Relaxed structures: In0.1875Ga0.8125As0.6875Sb0.3125/In0.1875Al0.625Ga0.1875As0.6875Sb0.3125 on InP(001)

Each layer is strained to the substrate's lattice, and an alloy is one quasirandom cell.

Bulk In0.1875Al0.625Ga0.1875As0.6875Sb0.3125, strained in its (001) plane (10 Al, 11 As, 3 Ga, 3 In and 5 Sb atoms), relaxed in r2SCAN+rVV10:
32
Lattice="8.3226 0 0 0 8.3226 0 0 0 11.7852" pbc="T T T"
In 4.119 4.162 0.522
Al 4.213 0.033 0.617
Al 8.242 0.137 0.74
Ga 0.033 4.027 0.65
As 6.188 0.093 2.12
Sb 6.281 4.082 2.193
Sb 2.108 8.321 2.233
Sb 2.036 4.169 2.312
Al 6.125 1.97 3.714
Al 2.207 2.064 3.817
In 6.252 6.342 3.782
Al 2.07 6.265 3.911
As 4.18 2.051 5.239
Sb 8.314 2.05 5.211
As 4.097 6.249 5.332
As 0.065 6.26 5.355
Al 4.142 0.025 6.672
Ga 4.158 4.115 6.654
Ga 0.016 4.198 6.729
Al 0.026 8.261 6.762
As 6.23 0.103 8.003
As 6.223 4.065 8.034
As 2.1 0.018 8.099
As 2.113 4.145 8.128
Al 2.076 2.051 9.523
Al 6.253 2.067 9.5
Al 2.164 6.274 9.455
In 6.169 6.255 9.45
As 4.168 1.975 10.854
As -0.001 2.056 10.938
As 4.071 6.378 10.953
Sb 0.076 6.253 11.062

A superlattice of the two layers (15 Al, 33 As, 24 Ga, 9 In and 15 Sb atoms), relaxed in r2SCAN:
96
Lattice="8.3226 0 0 0 8.3226 0 0 0 35.2832" pbc="T T T"
Ga 4.162 4.163 0.814
Ga 4.068 8.321 0.8
Ga 8.315 4.212 0.904
In 0.107 8.262 0.885
As 2.116 4.159 2.253
As 6.202 4.174 2.259
As 2.205 0.009 2.385
Sb 6.138 0 2.373
Ga 2.132 2.113 3.703
Ga 2.14 6.218 3.676
Ga 6.197 2.209 3.775
Ga 6.191 6.123 3.752
As 0.025 2.179 5.036
As 0.013 6.154 4.989
As 4.152 6.222 5.137
As 4.138 2.099 5.197
Ga 0.07 4.188 6.448
Ga 4.076 4.2 6.508
In 8.298 8.308 6.512
Ga 4.17 8.275 6.576
As 2.064 4.277 7.865
Sb 6.238 4.174 7.977
As 2.15 8.203 7.986
As 6.165 8.298 8.083
In 2.122 2.129 9.327
Ga 2.036 6.183 9.423
Ga 6.183 2.014 9.471
Ga 6.295 6.291 9.545
As 0.041 6.132 10.892
Sb 8.273 2.191 10.979
Sb 4.125 6.225 11.046
Sb 4.187 2.104 11.146
In 0.116 8.214 12.435
Ga 0 4.271 12.564
Ga 4.053 8.298 12.628
Ga 4.171 4.201 12.711
As 2.052 4.2 14.043
As 6.281 4.217 14.043
As 2.109 8.309 14.087
Sb 6.224 8.303 14.051
Ga 2.059 2.084 15.413
Ga 6.283 2.184 15.463
Ga 6.28 6.173 15.53
Ga 2.063 6.262 15.473
As 4.157 2.026 16.76
As 4.168 6.336 16.789
As 0.022 2.092 16.87
As 0.01 6.249 16.92
Al 4.241 0.013 18.225
In 4.11 4.186 18.226
Al 8.246 0.024 18.297
Ga 0.05 4.154 18.256
As 6.216 0.072 19.721
Sb 6.313 4.095 19.825
Sb 2.11 8.284 19.808
Sb 2.01 4.206 19.965
Al 6.155 1.959 21.31
Al 2.191 2.044 21.387
In 6.253 6.346 21.413
Al 2.075 6.286 21.557
Sb 0.004 2.038 22.823
As 4.179 2.046 22.81
As 0.066 6.266 22.983
As 4.103 6.254 22.961
Al 4.142 0.035 24.277
Ga 4.157 4.105 24.258
Ga 0.019 4.192 24.337
Al 0.027 8.262 24.382
As 6.229 0.106 25.608
As 6.223 4.059 25.642
As 2.102 0.018 25.707
As 2.114 4.14 25.739
Al 2.075 2.045 27.131
Al 6.253 2.059 27.104
Al 2.162 6.274 27.063
In 6.176 6.258 27.055
As 4.169 1.958 28.448
As 8.318 2.046 28.544
As 4.073 6.392 28.552
Sb 0.078 6.249 28.682
In 4.126 4.158 29.865
Al 4.202 0.036 30.021
Ga 0.022 4.011 30.046
Al 8.24 0.139 30.145
As 6.182 0.095 31.524
Sb 6.254 4.066 31.572
Sb 2.1 0.01 31.654
Sb 2.06 4.144 31.658
Al 6.086 1.972 33.12
Al 2.218 2.09 33.232
In 6.231 6.328 33.16
Al 2.074 6.222 33.261
Sb 8.292 2.153 34.569
As 4.172 2.068 34.691
As 0.072 6.15 34.672
As 4.074 6.247 34.707
